Relaxed point defects in PtIr3Pb4O14 (R-3m)

Each is one defect in a periodic cell, named by the atoms that it adds and removes. Nearby atoms may have rearranged, and its site needn't be the most stable one. Unless it was free, the lattice is the bulk crystal's, which may come from another functional.

One O vacancy (Ir12O55Pb16Pt4), relaxed in r2SCAN:
87
Lattice="-7.2884 -4.2079 5.9259 0 8.4159 5.9259 -7.2884 4.2079 -5.9259" pbc="T T T"
Pb -10.901 2.122 -2.946
Pb -3.676 2.122 -2.946
Pb -7.288 8.379 -2.946
O -8.768 3.354 -2.533
O -5.809 3.354 -2.533
O -7.288 5.917 -2.533
O -7.288 1.701 -1.047
O -9.459 5.461 -1.047
O -5.117 5.461 -1.047
O -10.774 2.196 -0.663
O -3.803 2.196 -0.663
O -7.288 8.233 -0.663
Pb -10.904 0.025 0.003
Pb -3.673 0.025 0.003
Pb -12.719 3.169 0.003
Pb -9 3.22 0.046
Pb -5.576 3.22 0.046
Pb -1.858 3.169 0.003
Pb -7.288 6.185 0.046
Pb -9.104 9.431 0.003
Pb -5.473 9.431 0.003
O -13.068 0.871 1.003
O -8.785 0.855 1.027
O -5.792 0.855 1.027
O -1.508 0.871 1.003
O -10.941 4.588 1.027
O -3.636 4.588 1.027
O -9.444 7.181 1.027
O -5.133 7.181 1.027
O -7.288 10.882 1.003
O -10.931 0.392 2.499
O -3.646 0.392 2.499
O -9.47 2.949 2.536
O -5.107 2.949 2.536
O -12.415 2.961 2.499
O -2.162 2.961 2.499
O -7.288 6.727 2.536
O -8.772 9.271 2.499
O -5.805 9.271 2.499
Ir -12.749 1.055 2.936
Ir -1.828 1.055 2.936
Pb -7.288 4.208 2.864
Ir -7.288 10.513 2.936
Ir -9.112 1.036 2.975
Ir -5.465 1.036 2.975
Ir -10.947 4.215 2.975
Ir -3.63 4.215 2.975
Ir -9.124 7.373 2.975
Ir -5.453 7.373 2.975
O -8.778 -0.868 3.427
O -5.798 -0.868 3.427
O -7.288 1.693 3.435
O -12.429 5.455 3.427
O -9.466 5.465 3.435
O -5.111 5.465 3.435
O -2.148 5.455 3.427
O -10.939 8.036 3.427
O -3.638 8.036 3.427
O -7.288 -2.473 4.903
O -9.423 1.235 4.911
O -5.153 1.235 4.911
O -10.93 3.845 4.911
O -3.647 3.845 4.911
O -13.074 7.549 4.903
O -8.795 7.543 4.911
O -5.781 7.543 4.911
O -1.502 7.549 4.903
O -7.288 4.208 5.034
Pt -10.917 2.113 5.927
Pb -7.288 2.109 5.909
Pt -3.66 2.113 5.927
Pb -9.106 5.258 5.909
Pb -5.47 5.258 5.909
Pt -7.288 8.398 5.927
O -7.288 0.004 6.643
O -10.929 6.31 6.643
O -3.648 6.31 6.643
O -9.413 2.981 6.946
O -5.163 2.981 6.946
O -7.288 6.662 6.946
O -7.288 2.497 8.427
O -8.77 5.063 8.427
O -5.807 5.063 8.427
Ir -9.099 3.163 8.892
Ir -5.478 3.163 8.892
Ir -7.288 6.298 8.892
Pt -7.288 4.208 11.835
